Relaxed surfaces of K2Ag8MnAl5F28 (P4/m)

Miller indices refer to the conventional cell with roughly a = 7.1 Å, c = 10.9 Å. A slab's termination, or an adsorbate's site, needn't be the most stable one. Unless it was free, the lattice is the bulk crystal's, which may come from another functional.

A (001) slab with H2O added as an adsorbate (Ag8Al5F28H2K2MnO, net moment 4 μB), relaxed in r2SCAN+rVV10 with the first 24 atoms held:
47
Lattice="7.1356 0 0 0 7.1356 0 0 0 26.4673" pbc="T T F"
Ag 4.942 1.786 6.919
Ag 2.194 5.35 6.919
F 3.568 3.568 7.477
F 2.353 0.263 7.961
F 6.882 2.323 7.969
F 0.253 4.812 7.969
F 4.783 6.873 7.961
K 0 0 9.23
Al 0 3.568 9.22
Al 3.568 0 9.251
F 4.015 1.797 9.282
F 1.805 3.139 9.259
Al 3.568 3.568 9.288
F 5.331 3.997 9.259
F 3.121 5.338 9.282
F 2.334 0.309 10.511
F 6.826 2.334 10.511
F 0.309 4.801 10.511
F 4.801 6.826 10.511
F 3.568 3.568 11.042
Ag 5.037 1.524 11.975
Ag 1.524 2.098 11.975
Ag 5.612 5.037 11.975
Ag 2.098 5.612 11.975
F 0.116 0.017 12.824
F 5.964 3.13 13.391
F 3.201 1.242 13.511
F 1.252 3.981 13.46
F 3.931 5.927 13.466
F 5.356 0.595 14.596
F 6.456 5.243 14.574
Mn 0.05 7.135 14.642
F 0.691 1.914 14.718
Al 7.132 3.57 14.674
Al 3.63 0.013 14.771
K 3.516 3.621 14.762
F 1.887 6.576 14.778
F 5.841 3.144 15.915
F 4.042 5.944 16.022
F 3.352 1.25 16.054
F 1.035 4.032 16.054
F 7.098 7.125 16.477
Ag 5.966 5.195 17.074
Ag 1.569 1.838 17.17
H 6.295 2.546 17.313
O 6.726 2.356 18.185
H 6.317 1.534 18.474

A (001) slab with H2O added as an adsorbate (Ag8Al5F28H2K2MnO, net moment 4 μB), relaxed in r2SCAN+rVV10 with the first 24 atoms held:
47
Lattice="7.1356 0 0 0 7.1356 0 0 0 26.4673" pbc="T T F"
Ag 1.299 1.916 6.919
Ag 5.837 5.219 6.919
F 0 0 7.437
F 5.969 3.152 7.948
F 1.166 3.983 7.948
F 3.198 1.221 7.973
F 3.937 5.915 7.973
Al 3.568 0 9.225
K 3.568 3.568 9.219
Mn 0 0 9.289
F 5.297 0.6 9.287
F 0.666 1.894 9.312
Al 0 3.568 9.269
F 6.47 5.242 9.312
F 1.838 6.535 9.287
F 3.169 1.211 10.531
F 5.925 3.169 10.531
F 1.211 3.967 10.531
F 3.967 5.925 10.531
F 0 0 11.086
Ag 5.037 1.524 11.992
Ag 1.524 2.098 11.992
Ag 5.612 5.037 11.992
Ag 2.098 5.612 11.992
F 3.598 3.54 12.869
F 2.312 0.306 13.476
F 6.843 2.3 13.503
F 0.291 4.79 13.478
F 4.802 6.837 13.451
Al 3.579 3.556 14.65
F 3.11 5.328 14.627
F 4.006 1.786 14.711
F 1.815 3.126 14.67
F 5.343 3.969 14.71
Al 3.566 7.128 14.707
Al 0.014 3.552 14.758
K 7.084 7.1 14.755
F 2.289 0.241 15.989
F 6.945 2.305 16.036
F 0.273 4.786 16.015
F 4.723 6.832 16.002
F 3.547 3.604 16.451
Ag 2.213 5.325 17.07
Ag 5.16 1.821 17.206
H 2.764 0.966 17.385
H 2.78 2.317 18.064
O 3.132 1.425 18.175

A (001) slab with H2O added as an adsorbate (Ag8Al5F28H2K2MnO, net moment 4 μB), relaxed in HSE06+D4 with the first 24 atoms held:
47
Lattice="7.1356 0 0 0 7.1356 0 0 0 26.4673" pbc="T T F"
Ag 4.942 1.786 6.919
Ag 2.194 5.35 6.919
F 3.568 3.568 7.477
F 2.353 0.263 7.961
F 6.882 2.323 7.969
F 0.253 4.812 7.969
F 4.783 6.873 7.961
K 0 0 9.23
Al 0 3.568 9.22
Al 3.568 0 9.251
F 4.015 1.797 9.282
F 1.805 3.139 9.259
Al 3.568 3.568 9.288
F 5.331 3.997 9.259
F 3.121 5.338 9.282
F 2.334 0.309 10.511
F 6.826 2.334 10.511
F 0.309 4.801 10.511
F 4.801 6.826 10.511
F 3.568 3.568 11.042
Ag 5.037 1.524 11.975
Ag 1.524 2.098 11.975
Ag 5.612 5.037 11.975
Ag 2.098 5.612 11.975
F 0.095 0.019 12.906
F 5.949 3.148 13.462
F 1.241 3.964 13.505
F 3.915 5.934 13.521
F 3.223 1.25 13.561
F 5.353 0.569 14.688
Al 7.134 3.571 14.741
F 6.477 5.242 14.661
Mn 0.043 7.135 14.718
Al 3.618 0.02 14.827
F 0.658 1.913 14.793
K 3.516 3.622 14.835
F 1.875 6.604 14.821
F 5.853 3.176 16.008
F 3.337 1.251 16.113
F 1.067 4.011 16.104
F 3.999 5.947 16.085
F 7.114 7.112 16.548
Ag 5.907 5.228 17.18
Ag 1.58 1.856 17.302
H 6.277 2.547 17.398
O 6.674 2.323 18.277
H 6.258 1.492 18.512
